Relaxed structures from a DFT study of these cases:
- solid W(NtBu)2(py)2Cl2; molecular crystal, 4 formula units per primitive cell
- gaseous W(NtBu)2(py)2Cl2; 4 formula units per primitive cell

They can include metastable forms, forms that only their symmetry keeps from distorting, and reference structures, such as a clean host or a free molecule. Many lattices were held, and may come from another functional.

The crystal (WC18H28N4Cl2), relaxed in rev-vdW-DF2 with the lattice free:
{"group": "Pna2_1", "cell": {"a": 16.303, "b": 8.897, "c": 14.827}, "sites": [["C", "4a", 0.0562, 0.8195, 0.8945], ["C", "4a", 0.0604, 0.6937, 0.8236], ["C", "4a", 0.0673, 0.0303, 0.1345], ["C", "4a", 0.0739, 0.7133, 0.4924], ["C", "4a", 0.086, 0.5943, 0.4331], ["C", "4a", 0.0905, 0.859, 0.4629], ["C", "4a", 0.1015, 0.5536, 0.8649], ["C", "4a", 0.1101, 0.7436, 0.7408], ["C", "4a", 0.1182, 0.8804, 0.3748], ["C", "4a", 0.1183, 0.1987, 0.6784], ["C", "4a", 0.127, 0.7553, 0.3192], ["C", "4a", 0.1374, 0.1637, 0.7677], ["C", "4a", 0.1462, 0.1207, 0.117], ["C", "4a", 0.1482, 0.1762, 0.0185], ["C", "4a", 0.1699, 0.145, 0.6105], ["C", "4a", 0.2077, 0.0804, 0.7858], ["C", "4a", 0.2219, 0.0217, 0.1349], ["C", "4a", 0.2379, 0.0588, 0.6339], ["Cl", "4a", 0.065, 0.5648, 0.1405], ["Cl", "4a", 0.1972, 0.2997, 0.3798], ["H", "4a", 0.0132, 0.0991, 0.1187], ["H", "4a", 0.0179, 0.7844, 0.9522], ["H", "4a", 0.0299, 0.9227, 0.8653], ["H", "4a", 0.051, 0.6902, 0.5601], ["H", "4a", 0.0631, 0.998, 0.206], ["H", "4a", 0.0644, 0.267, 0.6625], ["H", "4a", 0.0659, 0.9272, 0.0932], ["H", "4a", 0.0706, 0.5184, 0.9274], ["H", "4a", 0.0749, 0.4784, 0.4538], ["H", "4a", 0.0814, 0.9549, 0.5077], ["H", "4a", 0.0848, 0.8477, 0.7119], ["H", "4a", 0.0978, 0.2557, 0.0058], ["H", "4a", 0.0988, 0.2013, 0.8234], ["H", "4a", 0.0998, 0.4604, 0.8161], ["H", "4a", 0.1075, 0.6542, 0.6895], ["H", "4a", 0.1185, 0.8437, 0.9195], ["H", "4a", 0.1325, 0.9929, 0.3495], ["H", "4a", 0.1417, 0.0798, 0.9725], ["H", "4a", 0.1462, 0.7667, 0.249], ["H", "4a", 0.1588, 0.1714, 0.5396], ["H", "4a", 0.1662, 0.5786, 0.8809], ["H", "4a", 0.1747, 0.762, 0.7591], ["H", "4a", 0.2068, 0.2336, 0.0042], ["H", "4a", 0.2187, 0.9184, 0.0939], ["H", "4a", 0.2205, 0.5142, 0.0828], ["H", "4a", 0.2216, 0.5826, 0.617], ["H", "4a", 0.2254, 0.0524, 0.8547], ["H", "4a", 0.2259, 0.9902, 0.2067], ["N", "4a", 0.0215, 0.342, 0.2953], ["N", "4a", 0.1116, 0.6142, 0.3476], ["N", "4a", 0.1491, 0.2506, 0.1742], ["N", "4a", 0.2423, 0.5286, 0.2204], ["W", "4a", 0.1189, 0.3915, 0.2524]]}

A free molecule (18 C, 2 Cl, 28 H, 4 N and 1 W atoms), relaxed in rev-vdW-DF2:
53
pbc="F F F"
H 3.734 4.118 -3.038
H -4.309 4.547 -0.915
H 2.251 4.932 -1.171
H 3.638 1.677 -3.658
H -2.826 3.839 -2.825
H -3.974 3.442 1.326
H 0.773 3.283 -0.004
H 2.065 0.181 -2.409
H -1.115 2.059 -2.422
H -2.178 1.713 1.556
H -3.204 -0.374 2.655
H -4.098 -1.9 2.412
H -3.959 -0.721 1.072
H -2.972 -2.539 -0.435
H -1.539 -3.45 0.096
H -3.114 -3.717 0.907
H -0.459 -2.938 2.338
H -1.089 -1.618 3.357
H -2.007 -3.149 3.206
H 3.206 -1.035 2.065
H 3.521 -2.798 2.049
H 1.892 -2.171 2.454
H 0.873 -3.617 0.631
H 2.473 -4.249 0.143
H 1.415 -3.445 -1.058
H 3.365 -1.895 -1.613
H 4.393 -2.625 -0.349
H 4.075 -0.865 -0.335
Cl -0.604 -0.527 -2.259
Cl 0.556 1.425 1.86
N -1.304 -0.882 0.795
N 1.44 -1.028 0.081
C 3.066 3.432 -2.513
C -3.54 3.784 -0.775
C 2.247 3.887 -1.482
C 3.015 2.083 -2.86
C -2.722 3.396 -1.834
C -3.358 3.176 0.466
C 1.412 2.978 -0.835
C 2.149 1.242 -2.168
C -1.759 2.414 -1.616
C -2.367 2.208 0.603
N 1.358 1.678 -1.17
N -1.577 1.83 -0.419
C -3.43 -1.169 1.928
C -2.461 -2.961 0.443
C -1.375 -2.426 2.666
C 2.777 -2.018 1.82
C 1.748 -3.433 -0.009
C 3.634 -1.851 -0.546
C -2.131 -1.849 1.455
C 2.387 -2.075 0.331
W 0.006 0.002 0.004
